Relaxed structures: amorphous SiO2/HfO2 with an oxide layer of 50% Ba and 50% Be

Each slab has the added oxide between SiO2 below and HfO2 above. Learned potentials melted, quenched and relaxed it. DFT then relaxed only its middle, for up to 12 steps.

A slab (Ba4Be4Hf24O104Si24), relaxed in r2SCAN:
160
Lattice="10.5 0 0 0 10.5 0 0 0 29" pbc="T T F"
O 2.17 0.05 5.441
O 9.89 1.242 5.401
O 4.675 0.869 5.467
O 7.197 1.579 5.644
O 4.207 8.718 5.803
O 5.341 3.475 5.922
Si 0.76 0.581 6.094
Si 3.661 10.243 6.071
Si 5.706 1.906 6.186
O 4.379 6.017 6.181
O 2.787 3.875 6.283
Si 8.631 1.666 6.394
Si 4.265 4.461 6.636
Si 4.683 7.5 6.793
O 0.191 9.733 6.801
O 1.183 1.843 7.019
O 8.65 3.185 6.983
O 0.354 4.46 6.952
O 6.298 7.531 7.055
Si 1.56 3.396 7.231
O 8.454 5.859 7.358
O 8.646 0.603 7.636
Si 9.352 4.511 7.587
O 3.704 10.429 7.697
O 5.608 1.663 7.803
Si 7.62 7.162 7.942
O 8.622 8.437 7.939
Si 9.533 9.768 7.943
O 3.813 7.754 8.149
O 4.452 4.374 8.26
Si 4.726 0.668 8.727
O 2.054 3.38 8.776
O 9.582 4.357 9.183
O 7.217 6.727 9.434
O 10.198 10.019 9.398
O 5.791 10.323 9.577
O 3.777 1.44 9.735
Si 3.728 7.601 9.748
Si 4.225 4.621 9.873
O 9.578 1.924 9.981
Si 2.517 2.388 10.004
O 3.477 6.045 10.096
O 2.54 8.507 10.333
Si 9.979 3.393 10.36
O 1.383 1.453 10.631
O 5.011 8.114 10.561
Si 10.4 0.567 10.657
O 5.633 4.586 10.65
O 3.267 3.609 10.809
Si 7.622 7.161 10.948
Si 5.974 9.378 10.87
O 7.479 8.786 10.967
O 9.063 6.572 11.318
O 0.305 3.889 11.546
Si 1.764 8.52 11.741
O 0.75 9.779 11.663
O 9.315 0.482 11.923
O 1.018 7.077 11.863
O 6.578 6.603 12.047
Si 5.927 5.108 12.185
O 5.575 10.058 12.273
Si 10.037 6.864 12.609
O 7.177 4.214 12.737
Be 10.026 9.769 12.695
Ba 2.107 4.762 13.048
O 4.651 5.244 13.116
O 9.589 8.334 13.161
O 2.526 8.71 13.164
O 6.165 1.925 13.317
Be 8.968 0.914 13.432
Si 6.116 0.335 13.612
O 10.257 5.773 13.733
Si 7.275 3.01 13.805
O 8.736 2.372 13.943
O 7.654 10.39 13.919
O 10.195 0.041 14.187
Ba 5.075 7.547 14.563
Hf 1.583 9.547 14.807
O 5.086 10.48 14.792
O 7.615 7.482 15.135
Hf 8.723 9.054 15.208
O 6.866 3.603 15.286
O 2.108 0.884 15.379
O 4.409 2.633 15.722
O 0.189 8.499 15.827
O 3.03 9.024 16.031
Si 5.487 3.736 16.138
Ba 9.08 5.537 16.066
Ba 10.423 2.007 16.227
O 5.064 5.304 16.158
Hf 3.933 0.78 16.286
O 7.856 9.8 16.794
O 4.829 7.743 17.427
Be 3.304 8.184 17.455
O 0.873 4.286 17.582
O 5.221 10.42 17.627
O 2.167 6.994 17.721
O 0.013 10.425 17.726
O 8.749 3.418 17.777
O 5.773 3.563 17.762
O 9.855 7.084 17.978
Hf 0.815 8.508 17.961
Hf 5.162 5.921 18.108
Hf 6.602 8.873 18.073
O 3.436 1.718 18.345
Be 1.801 5.481 18.33
O 7.043 6.829 18.331
O 3.384 4.948 18.6
O 2.782 9.371 18.573
Hf 7.318 3.342 19.239
Hf 10.284 3.758 19.2
Hf 9.513 0.164 19.433
Hf 4.158 3.3 19.4
O 8.162 8.998 19.406
Hf 4.19 10.482 19.381
O 8.201 1.641 19.601
Hf 8.789 7.015 19.574
O 8.52 4.974 19.71
O 0.391 1.86 19.785
O 5.735 4.843 19.81
O 0.808 5.347 19.849
O 5.557 9.058 19.817
O 5.6 1.915 19.867
O 0.232 8.826 19.856
O 4.446 0.043 21.481
O 9.697 0.04 21.474
O 4.455 3.536 21.48
O 9.707 3.53 21.476
O 4.448 7.045 21.484
O 9.7 7.04 21.477
O 1.724 0.041 21.675
O 6.974 0.039 21.676
O 1.734 3.537 21.668
O 6.983 3.538 21.668
O 1.726 7.039 21.675
O 6.975 7.04 21.678
Hf 0.612 1.789 21.96
Hf 5.862 1.79 21.963
Hf 0.617 5.285 21.959
Hf 5.866 5.287 21.965
Hf 0.611 8.79 21.961
Hf 5.86 8.791 21.969
Hf 3.195 0.041 23.065
Hf 8.447 0.038 23.061
Hf 3.199 3.537 23.062
Hf 8.451 3.535 23.059
Hf 3.197 7.04 23.066
Hf 8.45 7.037 23.061
O 4.49 1.79 23.438
O 9.74 1.784 23.434
O 4.494 5.288 23.433
O 9.745 5.284 23.427
O 4.489 8.795 23.441
O 9.741 8.79 23.432
O 2.048 1.793 23.49
O 7.3 1.791 23.489
O 2.054 5.287 23.488
O 7.306 5.286 23.489
O 2.048 8.79 23.488
O 7.301 8.789 23.491

A slab (Ba4Be4Hf24O104Si24), relaxed in r2SCAN:
160
Lattice="10.5 0 0 0 10.5 0 0 0 29" pbc="T T F"
O 2.688 8.373 5.44
O 8.114 7.74 5.537
O 5.634 8.903 5.479
O 8.917 5.226 5.772
O 0.233 7.231 5.761
O 9.83 2.774 5.984
O 2.514 5.866 6.109
Si 4.132 8.754 6.141
O 7.098 3.295 6.188
Si 9.237 6.753 6.2
O 1.936 1.716 6.26
Si 1.753 7.309 6.287
Si 7.04 8.724 6.284
O 4.581 2.198 6.449
O 4.945 4.82 6.43
Si 8.638 3.799 6.485
O 7.721 10.191 6.503
O 3.812 10.216 6.749
Si 0.407 1.832 6.811
O 10.269 0.332 6.856
Si 5.612 3.394 6.853
Si 3.354 1.25 6.961
Si 3.883 5.871 7.005
O 4.424 7.41 7.029
Si 8.854 0.055 7.615
O 9.16 6.843 7.822
O 6.888 8.104 7.805
O 1.863 7.658 7.906
O 8.757 3.938 8.112
O 0.353 2.418 8.35
O 3.043 1.366 8.529
O 8.46 1.379 8.465
O 5.71 3.415 8.458
O 3.432 5.638 8.56
Si 8.254 7.881 8.677
O 9.001 9.326 8.66
Si 9.342 2.672 8.943
Si 2.546 6.866 9.185
Si 1.895 1.869 9.553
O 3.71 7.766 9.893
Si 5.822 3.635 10.069
O 7.856 7.293 10.108
O 1.332 6.716 10.211
O 1.137 0.676 10.324
O 2.249 3.085 10.4
O 6.986 4.778 10.369
O 9.366 2.869 10.512
O 6.234 2.088 10.566
O 4.546 4.196 10.773
Si 7.108 6.222 11.097
Be 3.268 3.754 11.436
Si 4.277 7.706 11.405
O 5.641 6.817 11.547
Si 1.56 6.544 11.813
O 4.688 9.186 11.886
Si 1.082 0.649 11.984
O 1.927 5.015 11.96
Si 6.56 1.565 12.062
O 7.926 0.584 12.172
O 2.933 7.332 12.295
O 2.577 0.218 12.444
O 8.123 6.031 12.377
O 10.42 10.109 12.437
O 0.601 2.056 12.602
Hf 9.152 2.915 12.586
O 0.228 7.043 12.583
O 5.26 0.924 12.84
O 7.068 2.89 12.834
O 8.463 8.474 12.794
O 3.45 3.202 12.942
Si 4.071 10.27 12.91
Si 8.893 10.017 13.034
Si 9.185 7.024 13.176
O 10.105 4.341 13.429
Hf 1.767 3.884 13.611
O 3.933 9.597 14.397
O 8.946 2.403 14.614
O 8.768 10.28 14.608
O 9.252 6.947 14.771
Ba 5.237 2.976 14.866
Be 9.895 3.629 14.931
O 2.22 5.122 15.062
O 3.165 1.407 15.2
O 0.944 2.896 15.194
Be 1.64 1.547 15.434
Ba 1.495 8.239 15.709
Si 4.005 0.122 15.771
Ba 7.186 8.551 15.795
O 0.717 0.424 15.953
O 5.563 0.396 15.958
O 9.807 4.573 16.087
Hf 9.218 1.155 16.229
Be 9.462 6.093 16.26
Hf 1.268 4.426 16.753
O 0.401 6.467 17.039
O 3.187 9.986 17.016
O 8.15 6.508 17.108
O 8.568 10.114 17.391
O 10.492 2.188 17.479
O 2.446 2.814 17.505
O 8.004 2.547 17.584
O 2.701 5.806 17.688
Hf 1.364 0.639 18.092
O 0.66 9.329 18.225
O 5.048 1.682 18.52
O 5.742 6.89 18.593
O 0.176 4.489 18.872
Hf 6.617 2.713 19.015
Hf 0.948 6.435 19.009
Hf 7.776 6.475 18.975
Hf 9.552 2.831 19.142
O 5.087 4.207 19.057
Ba 5.121 9.672 19.098
Hf 3.499 2.831 19.163
Hf 4.028 6.028 19.177
O 9.765 7.449 19.224
Hf 9.36 9.538 19.19
O 10.332 0.915 19.511
O 7.854 4.396 19.637
O 2.601 1.052 19.662
O 2.581 7.562 19.665
O 7.585 8.372 19.697
O 7.64 1.167 19.779
O 2.594 4.577 19.831
O 9.095 2.749 21.358
O 3.844 2.756 21.356
O 3.85 6.249 21.356
O 9.099 6.251 21.355
O 3.849 9.747 21.358
O 9.098 9.748 21.357
O 1.325 6.252 21.547
O 6.573 9.749 21.549
O 1.319 2.75 21.553
O 6.569 2.75 21.552
O 6.574 6.251 21.555
O 1.323 9.75 21.553
Hf 2.435 1 21.842
Hf 7.687 1 21.842
Hf 2.438 4.501 21.84
Hf 7.686 4.5 21.841
Hf 2.442 8.001 21.841
Hf 7.691 8 21.843
Hf 10.349 2.749 22.942
Hf 5.099 2.75 22.939
Hf 5.103 6.25 22.941
Hf 10.356 6.25 22.937
Hf 5.106 9.748 22.94
Hf 10.353 9.748 22.941
O 3.809 1.006 23.31
O 9.058 1.001 23.314
O 3.806 4.503 23.316
O 9.059 4.503 23.312
O 3.814 7.999 23.316
O 9.065 8.001 23.315
O 0.999 0.999 23.369
O 6.249 0.998 23.365
O 1 4.5 23.363
O 6.248 4.499 23.366
O 1.006 7.998 23.364
O 6.255 8.001 23.367

A slab (Ba4Be4Hf24O104Si24), relaxed in r2SCAN:
160
Lattice="10.5 0 0 0 10.5 0 0 0 29" pbc="T T F"
O 8.064 9.692 5.432
O 6.904 7.275 5.673
O 8.141 2.042 5.873
O 1.685 6.778 5.943
O 9.667 7.594 5.947
O 1.143 9.414 5.937
O 4.306 6.373 6.069
Si 8.178 8.204 6.137
O 1.596 1.596 6.251
O 2.412 4.269 6.311
Si 8.206 0.493 6.427
Si 0.683 7.931 6.471
O 10.346 3.455 6.625
Si 2.838 5.842 6.596
Si 5.647 7.048 6.725
Si 0.858 0.258 6.819
O 9.749 0.4 6.941
Si 1.409 3.101 6.884
Si 8.802 3.103 6.95
O 8.108 4.556 7.125
O 6.993 0.261 7.521
O 5.395 8.51 7.455
O 7.948 8.412 7.758
O 6.148 6.028 7.873
O 0.767 7.976 8.101
O 2.857 6.079 8.19
Si 6.639 9.309 8.19
O 8.52 2.298 8.346
O 1.36 10.481 8.341
Si 7.375 5.182 8.442
O 1.627 2.932 8.471
Si 0.899 9.18 9.192
O 8.477 6.008 9.324
O 6.852 3.969 9.376
O 5.961 9.542 9.636
Si 7.863 2.755 9.734
Si 3.315 5.668 9.712
O 3.364 4.065 9.871
Si 2.099 3.057 10.003
O 4.812 6.228 10.063
O 2.189 8.898 10.189
O 10.137 9.325 10.19
O 7.055 1.499 10.296
O 2.651 1.692 10.637
O 7.765 8.203 10.578
O 8.931 3.289 10.79
Si 8.308 6.681 10.778
O 0.947 3.57 11.027
O 2.389 6.095 10.995
Si 6.439 8.975 11.056
O 7.097 5.849 11.525
Si 5.53 6.3 11.508
O 9.655 7.074 11.605
Si 9.957 8.722 11.711
Si 6.449 1.271 11.761
Si 2.398 9.045 11.787
O 4.958 1.822 11.856
Si 10.123 3.111 11.872
O 5.635 7.873 11.904
Si 3.375 1.452 12.074
O 6.465 10.189 12.083
O 3.177 10.354 12.275
O 0.91 8.918 12.446
Si 2.948 6.291 12.54
O 10.22 1.667 12.552
O 4.512 5.635 12.585
O 3.188 7.896 12.583
O 8.976 9.478 12.708
O 7.346 1.928 12.904
O 9.826 4.18 13.085
O 3.014 2.29 13.357
Hf 8.776 0.722 13.79
O 2.119 5.891 13.809
O 7.468 4.947 14.326
Si 8.88 4.235 14.445
Ba 5.611 3.189 14.459
Ba 6.816 7.742 14.783
Ba 1.668 3.595 14.891
O 8.762 2.661 15.03
O 7.569 10.274 15.04
Ba 1.23 8.121 15.118
O 9.948 0.532 15.497
O 9.851 4.861 15.589
O 4.034 4.688 15.729
O 4.229 7.61 15.7
O 9.152 8.335 15.815
Be 3.718 6.183 15.896
Be 8.794 9.905 16.01
Be 9.703 1.931 16.079
O 2.775 2.596 17.348
O 2.895 6.224 17.322
O 5.386 2.653 17.422
O 10.283 2.659 17.362
O 0.619 9.129 17.389
O 3.08 9.782 17.448
O 0.266 6.303 17.539
O 8.205 6.284 17.478
O 5.588 9.723 17.506
Hf 9.502 4.718 17.593
O 5.416 6.138 17.615
Hf 4.242 8.049 17.724
O 8.626 9.998 17.71
Hf 4.093 4.407 17.762
Hf 9.443 7.985 17.781
Hf 4.039 0.97 17.916
Be 9.218 0.673 18.585
O 7.856 4.219 18.74
Hf 1.331 2.643 18.902
Hf 1.605 6.24 19.022
Hf 6.808 6.222 18.987
Hf 1.581 9.614 18.985
Hf 6.869 9.761 19.015
Hf 6.615 2.721 19.076
O 2.586 4.388 19.131
O 7.889 1.196 19.162
O 2.765 7.929 19.206
O 7.905 8.023 19.197
O 2.594 0.999 19.294
O 0.059 0.857 19.363
O 0.1 4.422 19.371
O 5.454 7.968 19.45
O 5.33 0.947 19.489
O 5.359 4.397 19.491
O 0.19 7.925 19.55
O 1.271 2.689 21.125
O 6.526 2.686 21.133
O 1.275 6.185 21.124
O 6.526 6.179 21.129
O 1.271 9.682 21.124
O 6.52 9.688 21.131
O 3.996 2.685 21.318
O 9.247 2.689 21.329
O 3.999 6.185 21.326
O 9.247 6.188 21.321
O 3.994 9.688 21.326
O 9.24 9.685 21.316
Hf 5.111 0.937 21.616
Hf 10.356 0.935 21.605
Hf 5.113 4.434 21.612
Hf 10.361 4.439 21.61
Hf 5.109 7.936 21.613
Hf 10.36 7.939 21.606
Hf 2.523 2.684 22.709
Hf 7.774 2.686 22.719
Hf 2.523 6.184 22.712
Hf 7.776 6.185 22.714
Hf 2.52 9.685 22.711
Hf 7.774 9.684 22.713
O 1.224 0.935 23.077
O 3.665 0.94 23.137
O 6.477 0.939 23.092
O 8.919 0.931 23.133
O 1.225 4.44 23.087
O 3.667 4.431 23.132
O 6.477 4.435 23.091
O 8.921 4.44 23.137
O 1.227 7.937 23.081
O 3.668 7.934 23.137
O 6.48 7.935 23.083
O 8.922 7.938 23.134

A slab (Ba4Be4Hf24O104Si24), relaxed in r2SCAN:
160
Lattice="10.5 0 0 0 10.5 0 0 0 29" pbc="T T F"
O 3.106 8.949 5.366
O 0.48 10.253 5.395
O 5.95 8.423 5.518
O 4.925 0.256 5.847
Si 4.584 9.181 6.044
O 8.492 9.428 5.954
O 8.967 1.576 6.096
Si 1.683 9.349 6.089
O 7.892 6.78 6.192
Si 9.61 0.079 6.274
Si 7.364 8.308 6.362
O 0.907 7.991 6.483
O 6.48 2.259 6.61
O 8.209 4.13 6.786
O 10.202 5.732 6.905
Si 8.014 2.541 7.018
Si 5.309 1.259 7.051
Si 8.597 5.654 7.136
O 3.987 2.076 7.419
O 2.145 10.183 7.401
Si 0.682 6.831 7.561
O 4.511 8.769 7.638
O 10.131 0.107 7.831
O 2.105 6.207 7.933
O 7.072 8.589 7.945
O 5.833 0.377 8.314
Si 1.116 0.447 8.394
O 1.533 2.036 8.379
O 8.243 2.182 8.59
Si 3.064 2.583 8.617
Si 5.747 9.278 8.584
O 3.358 4.165 8.685
O 8.265 6.064 8.686
O 0.012 7.313 8.966
Si 2.675 5.5 9.252
Si 9.109 7.013 9.755
O 1.169 10.311 9.843
O 3.616 2.036 10.079
Si 8.652 2.63 10.061
O 9.71 3.806 10.079
O 1.45 4.932 10.145
O 5.522 8.785 10.094
O 3.51 6.423 10.294
O 8.126 7.976 10.485
O 7.28 2.829 10.986
Si 0.098 4.812 10.98
O 9.698 6.135 11.031
O 7.087 0.14 11.066
O 9.226 1.466 11.053
Ba 6.339 5.766 11.316
O 2.52 8.705 11.311
Si 5.886 9.646 11.434
Si 1.47 9.95 11.391
O 4.597 0.076 11.641
Si 3.668 1.366 11.561
Si 3.046 7.238 11.698
Si 7.72 1.409 11.816
O 2.185 0.847 11.935
O 0.257 9.766 12.363
O 0.426 4.34 12.511
O 1.803 6.503 12.451
O 4.348 7.182 12.609
O 4.21 2.274 12.794
O 6.225 8.844 12.776
Ba 8.94 8.198 12.946
O 7.729 5.513 13.207
O 7.771 1.382 13.375
O 2.899 4.292 13.364
Si 1.567 5.2 13.398
Ba 0.016 1.697 13.505
Be 5.081 8.148 13.601
Si 3.447 2.953 14.102
O 2.33 2.016 14.765
Si 7.659 5.758 14.794
O 1.149 5.503 14.889
O 6.233 6.588 15.027
O 4.585 8.674 14.959
Ba 5.968 0.851 15.218
O 4.548 3.196 15.242
O 8.81 6.864 15.151
O 8.943 9.549 15.43
O 7.702 4.465 15.756
O 0.255 1.173 15.951
Be 2.076 5.717 16.082
O 3.617 5.688 16.123
Be 8.997 8.033 16.06
Hf 4.889 7.245 16.248
Be 1.789 1.732 16.307
Si 9.996 10.334 16.402
O 0.628 9.202 16.706
Hf 4.344 3.923 17.149
O 2.123 3.197 17.21
O 6.016 2.776 17.334
O 2.38 0.734 17.503
O 1.581 5.79 17.52
O 9.358 2.915 17.62
O 5.768 5.366 17.647
O 8.813 8.019 17.574
O 6.085 0.192 17.686
O 9.109 0.175 17.757
Hf 7.648 4.129 17.76
O 9.31 5.429 17.839
O 5.904 8.009 17.81
Hf 0.421 4.16 18.051
O 3.121 8.068 18.196
Hf 7.454 9.356 18.317
Hf 1.693 9.457 18.302
O 4.126 2.937 18.982
Hf 5.801 1.56 19.117
Hf 9.312 1.615 19.24
Hf 2.467 1.791 19.25
Hf 2.244 6.608 19.242
Hf 9.346 6.887 19.222
Hf 5.963 6.612 19.304
O 0.634 7.954 19.288
O 7.564 2.701 19.351
O 0.612 2.747 19.477
O 7.542 5.408 19.631
O 0.758 0.219 19.661
O 4.015 0.437 19.742
O 4.073 5.779 19.695
O 7.598 0.238 19.788
O 0.548 5.404 19.761
O 7.573 7.96 19.763
O 2.33 1.439 21.373
O 5.831 1.439 21.377
O 9.331 1.44 21.376
O 2.332 6.691 21.382
O 5.831 6.687 21.379
O 9.334 6.691 21.379
O 2.334 4.163 21.572
O 5.833 4.16 21.573
O 9.334 4.164 21.576
O 2.334 9.412 21.575
O 5.834 9.41 21.571
O 9.332 9.412 21.573
Hf 0.582 0.027 21.858
Hf 4.085 0.024 21.857
Hf 7.584 0.026 21.86
Hf 0.584 5.278 21.864
Hf 4.084 5.277 21.862
Hf 7.584 5.276 21.861
Hf 2.333 2.688 22.959
Hf 5.832 2.688 22.962
Hf 9.333 2.688 22.962
Hf 2.332 7.941 22.967
Hf 5.833 7.939 22.963
Hf 9.332 7.94 22.964
O 0.583 1.393 23.329
O 4.083 1.393 23.327
O 7.584 1.392 23.334
O 0.582 6.645 23.338
O 4.085 6.643 23.335
O 7.583 6.644 23.332
O 0.586 3.834 23.386
O 4.083 3.834 23.387
O 7.582 3.834 23.388
O 0.582 9.087 23.386
O 4.084 9.085 23.387
O 7.581 9.085 23.387

A slab (Ba4Be4Hf24O104Si24), relaxed in r2SCAN:
160
Lattice="10.5 0 0 0 10.5 0 0 0 29" pbc="T T F"
O 5.563 3.87 5.448
O 8.309 4.967 5.462
O 2.836 3.386 5.682
O 0.028 6.51 5.722
O 0.514 9.245 5.838
O 0.252 3.848 5.946
O 1.137 1.319 6.14
Si 7.028 4.199 6.15
Si 9.777 5.136 6.184
O 6.629 0.207 6.342
Si 4.324 3.213 6.324
O 9.182 0.542 6.361
O 7.637 2.713 6.358
Si 1.472 2.885 6.419
O 4.456 1.588 6.453
O 4.326 9.26 6.502
Si 0.607 7.782 6.552
Si 0.201 0.11 6.673
Si 5.103 0.162 6.894
Si 7.81 1.194 6.858
O 2.194 7.564 6.87
O 6.644 5.121 7.445
Si 3.623 8.075 7.441
O 4.365 4.037 7.747
O 4.559 6.758 7.654
O 9.522 5.233 7.771
O 10.154 7.907 7.875
O 1.792 2.909 8.01
Si 5.218 5.362 8.213
O 0.399 10.289 8.294
O 10.058 2.509 8.395
O 5.194 0.178 8.502
O 7.838 1.337 8.46
Si 9.603 3.984 8.806
O 3.38 8.829 8.866
Si 10.381 8.952 9.107
Si 1.063 2.391 9.36
O 8.209 3.791 9.588
Si 4.585 9.747 9.654
Si 7.635 2.246 9.76
O 5.414 5.549 9.794
O 8.822 9.003 9.795
O 0.449 4.038 9.909
O 2.503 2.205 10.149
O 0.839 8.364 10.231
O 5.958 8.991 10.191
O 6.139 2.45 10.318
O 0.345 1.334 10.45
Si 7.493 8.636 10.712
O 3.956 0.13 10.885
O 8.33 1.528 11.024
O 7.365 7.004 10.975
Si 6.079 6.007 11.21
O 0.009 5.98 11.393
Si 1.037 7.297 11.438
Si 3.203 1.585 11.454
Si 0.47 4.409 11.55
O 2.583 6.928 11.479
Si 9.818 1.609 11.62
Si 5.794 3.036 11.799
O 4.225 2.794 11.907
O 6.421 4.551 11.942
O 9.964 3.206 12.126
O 7.697 9.434 12.129
O 1.877 4.223 12.218
O 5.043 6.694 12.226
Be 3.575 6.237 12.425
O 9.856 0.475 12.77
O 2.467 1.131 12.795
O 0.672 8.05 12.822
O 6.387 2.297 13.116
Ba 3.122 9.242 13.218
Si 8.592 10.092 13.332
Be 1.872 5.075 13.512
O 3.192 5.719 13.824
O 0.462 5.24 14.101
O 7.813 0.629 14.289
Hf 10.21 7.059 14.304
O 8.987 8.873 14.3
Si 6.39 1.38 14.485
Ba 8.779 3.772 14.455
O 8.264 6.494 14.54
O 5.221 0.303 14.712
Be 7.855 7.946 14.902
Ba 5.315 6.161 15.119
Ba 2.477 2.425 15.412
O 4 8.566 15.531
O 6.547 2.489 15.668
O 6.655 8.446 15.686
Be 5.353 9.491 15.688
O 0.066 2.488 15.787
O 0.547 7.639 15.901
O 5.564 4.682 17.236
O 8.697 4.409 17.287
O 5.329 9.837 17.319
O 1.573 4.036 17.443
O 8.627 7.149 17.39
Hf 3.458 8.469 17.437
O 1.663 9.566 17.409
O 8.828 9.592 17.486
Hf 10.278 3.076 17.617
Hf 6.919 3.216 17.574
Hf 10.426 8.25 17.663
O 5.13 7.306 17.84
Hf 7.011 8.366 17.823
O 8.477 1.914 17.883
O 2.467 6.871 17.885
O 3.317 1.31 18.283
O 0.24 1.501 18.826
O 5.981 2.054 18.777
Hf 1.726 5.35 18.904
Hf 8.748 5.743 18.931
Hf 1.799 0.289 18.992
Hf 5.035 0.439 18.965
Hf 8.902 0.36 18.988
Hf 5.365 5.638 18.98
O 0.067 6.747 18.977
O 7.07 6.927 19.307
O 7.05 4.389 19.418
O 3.491 9.452 19.433
O 7.012 9.8 19.386
O 10.376 4.292 19.461
O 3.579 4.698 19.483
O 0.007 9.528 19.469
O 1.75 0.282 21.104
O 5.255 0.28 21.103
O 8.754 0.284 21.104
O 1.759 5.532 21.117
O 5.258 5.532 21.117
O 8.761 5.537 21.123
O 1.754 3.006 21.308
O 5.257 3.005 21.306
O 8.757 3.009 21.312
O 1.759 8.253 21.301
O 5.257 8.251 21.302
O 8.758 8.255 21.309
Hf 0.007 4.123 21.605
Hf 3.507 4.12 21.597
Hf 7.007 4.123 21.602
Hf 0.009 9.371 21.585
Hf 3.508 9.369 21.584
Hf 7.006 9.368 21.587
Hf 1.754 1.53 22.692
Hf 5.255 1.53 22.691
Hf 8.754 1.531 22.693
Hf 1.76 6.786 22.699
Hf 5.258 6.784 22.7
Hf 8.76 6.787 22.706
O 0.002 0.236 23.061
O 3.505 0.237 23.055
O 7.004 0.236 23.06
O 0.005 2.677 23.126
O 3.505 2.678 23.121
O 7.004 2.678 23.125
O 0.015 5.49 23.081
O 3.51 5.489 23.072
O 7.008 5.489 23.078
O 0.012 7.933 23.119
O 3.508 7.934 23.12
O 7.006 7.932 23.121

A slab (Ba4Be4Hf24O104Si24), relaxed in r2SCAN:
160
Lattice="10.5 0 0 0 10.5 0 0 0 29" pbc="T T F"
O 8.124 0.929 5.387
O 7.974 6.078 5.531
O 9.106 3.44 5.587
O 7.489 8.835 5.604
O 5.513 0.102 5.7
O 0.269 1.223 5.659
Si 9.298 1.867 6.025
Si 7.098 10.354 6.048
O 2.879 0.58 6.199
O 4.642 2.486 6.292
Si 8.251 4.642 6.309
O 5.643 7.14 6.324
Si 7.268 7.373 6.284
O 6.774 4.021 6.509
O 4.247 4.987 6.546
O 1.047 9.253 6.463
Si 1.318 0.357 6.579
Si 4.408 0.924 6.583
O 2.831 7.26 6.643
Si 5.257 3.793 6.978
Si 4.265 6.544 6.966
Si 1.547 7.996 7.37
O 9.171 1.807 7.645
O 7.22 0.104 7.66
O 9.016 5.047 7.698
O 0.276 7.023 7.652
O 8.074 7.434 7.718
O 1.049 0.831 8.116
O 4.71 0.629 8.173
Si 9.333 6.546 8.272
O 5.75 8.758 8.477
O 5.366 3.629 8.591
O 4.401 6.579 8.588
Si 6.03 10.327 8.714
Si 10.263 1.562 8.797
O 2.059 8.61 8.777
O 0.223 3.067 9.194
O 2.837 3.448 9.15
Si 5.471 7.46 9.504
Si 4.324 3.371 9.823
O 9.558 6.476 9.893
O 6.69 6.557 9.885
Si 1.472 3.642 10.015
O 9.437 1.069 10.122
O 1.312 5.232 10.123
O 6.49 0.28 10.162
Ba 7.742 4.361 10.232
Si 1.643 8.895 10.293
O 0.166 9.502 10.344
O 4.43 1.887 10.447
Si 0.322 6.252 10.948
O 4.69 8.062 10.867
O 4.777 4.412 10.971
O 2.764 9.751 11.049
O 1.393 7.494 11.059
Si 5.624 1.133 11.234
Si 9.864 0.011 11.312
O 1.443 3.022 11.512
O 6.567 2.262 11.864
Si 4.078 9.209 11.884
O 4.975 0.028 12.223
O 8.761 9.742 12.198
O 0.405 0.733 12.308
O 0.095 5.75 12.412
Ba 3.07 5.956 12.377
O 7.23 5.097 12.627
Si 0.646 2.276 12.747
Hf 5.689 3.856 12.842
O 9.692 2.906 13.058
O 3.81 3.205 13.111
O 3.579 8.501 13.222
O 6.711 8.379 13.308
Si 8.161 9.038 13.573
O 5.115 5.534 14.006
O 1.587 2.293 14.064
Hf 7.054 6.514 14.139
O 8.897 7.722 14.199
Si 3.054 2.85 14.481
O 6.355 2.844 14.499
Hf 8.573 3.27 14.679
Be 3.247 8.499 14.726
O 8.226 10.214 14.724
Be 5.501 1.65 14.924
O 8.192 5.143 15.067
Ba 0.243 6.038 15.142
O 3.967 1.686 15.218
O 2.737 7.087 15.183
O 3.01 4.234 15.32
O 5.962 0.472 15.816
Hf 4.148 5.901 15.78
O 10.114 3.497 15.855
O 6.008 6.909 15.95
O 3.435 9.454 15.876
Si 7.592 0.404 16.046
Be 4.201 0.281 16.155
O 8.098 1.928 16.167
Ba 6.067 3.458 17.382
Be 6.217 7.572 17.373
O 0.838 8.973 17.492
O 8.042 10.21 17.461
O 4.304 5.195 17.621
O 3.992 0.453 17.682
O 0.845 5.021 17.689
Hf 9.882 3.647 17.84
O 8.234 4.691 17.801
Hf 2.842 9.031 17.919
O 7.652 7.525 18.071
O 4.841 7.855 18.119
Hf 9.503 8.773 18.204
O 9.361 2.037 18.845
O 2.515 7.266 18.916
O 6.254 1.865 19.204
Hf 8.141 5.964 19.331
Hf 4.324 6.183 19.329
O 9.916 7.168 19.263
Hf 7.997 0.814 19.424
Hf 1.099 5.923 19.404
Hf 4.787 0.478 19.482
O 6.228 5.294 19.698
O 3.05 9.851 19.773
O 9.448 9.862 19.783
O 9.817 4.696 19.851
O 2.815 4.886 19.911
O 6.333 9.87 19.873
O 1.039 0.71 21.511
O 4.539 0.717 21.507
O 8.039 0.717 21.509
O 1.042 5.96 21.515
O 4.539 5.968 21.512
O 8.038 5.969 21.515
O 1.041 3.434 21.705
O 4.54 3.442 21.708
O 8.043 3.443 21.703
O 1.039 8.683 21.696
O 4.54 8.69 21.71
O 8.039 8.691 21.708
Hf 2.789 4.555 21.997
Hf 6.291 4.559 21.993
Hf 9.793 4.557 21.996
Hf 2.788 9.804 21.989
Hf 6.289 9.807 21.995
Hf 9.79 9.806 21.99
Hf 1.039 1.966 23.096
Hf 4.538 1.969 23.093
Hf 8.04 1.973 23.092
Hf 1.04 7.221 23.094
Hf 4.539 7.219 23.099
Hf 8.039 7.222 23.099
O 2.788 0.674 23.461
O 6.287 0.679 23.464
O 9.788 0.676 23.463
O 2.787 3.116 23.525
O 6.292 3.119 23.517
O 9.79 3.118 23.522
O 2.792 5.926 23.469
O 6.288 5.928 23.467
O 9.79 5.928 23.468
O 2.784 8.368 23.52
O 6.29 8.37 23.526
O 9.793 8.371 23.519
